MgYPtGe2 (I-4m2)

MgYPtGe2 was derived from MgLaPtGe2 (I-4m2; itself a constructed crystal) by replacing La by Y.

How was it computed?
PBEsol: plane-wave DFT (our DFT code), gave the structure
HSE06: hybrid DFT (our DFT code), relaxed for itself
PET-OMat-S: machine-learned potential, relaxed for itself

Computing times, on virtual CPUs of a shared AMD EPYC server
Method | k-points | One run
PBEsol (our DFT code) | 9×9×9 | 35 s on 1 CPU
r2SCAN (our DFT code) | 9×9×9 | 34 s on 1 CPU
OFR2 (VASP) | 9×9×9 | not given
HSE06 (our DFT code) | 7×7×7 | 1.9 min on 4 CPUs
PET-OMat-S | n/a | under 1 s on 1 CPU
One run is the wall time to compute the 5-atom cell from scratch, at fixed geometry with those k-points, plus any analysis of its bands, orbitals and charges, which differs between methods.

HSE06 tends to make a metal's bands too wide and its moments too large, so a GGA is often nearer to measurement. The density of states is a broadened average over interpolated bands, and can be 20% or more from the value at the Fermi level itself.

Where are the atoms?
Tetragonal, I-4m2 (No. 119), with a = 4.062 Å, c = 11.106 Å
Mg 2d (1/2, 0, 1/4)
Ge 4e (0, 0, 0.3919)
Y 2a (0, 0, 0)
Pt 2c (0, 1/2, 1/4)

What does the calculation predict?
Property | Method and value
Formation energy (eV/atom) | PBEsol gives −0.798, HSE06 gives −0.867, PET-OMat-S gives −0.745
Volume per atom (Å³) | PBEsol gives 18.33, HSE06 gives 18.62, PET-OMat-S gives 19.03
Bulk modulus (GPa) | PBEsol gives 107, HSE06 gives 106, PET-OMat-S gives 96
Density of states at E_F (states/eV per atom) | PBEsol gives 0.20, HSE06 gives 0.17
Shear modulus (GPa) | PBEsol gives 55, HSE06 gives 58, PET-OMat-S gives 42
Debye temperature from elasticity (K) | PBEsol gives 326, HSE06 gives 334, PET-OMat-S gives 287
Highest phonon at Γ (cm⁻¹) | PBEsol gives 313, HSE06 gives 318, PET-OMat-S gives 300

It has no band gap in PBEsol, and the states at the Fermi level are mainly Ge p and Y d. It has none in HSE06 either.

What is known of its stability?
At 0 K, PBEsol finds no imaginary vibration at the zone centre.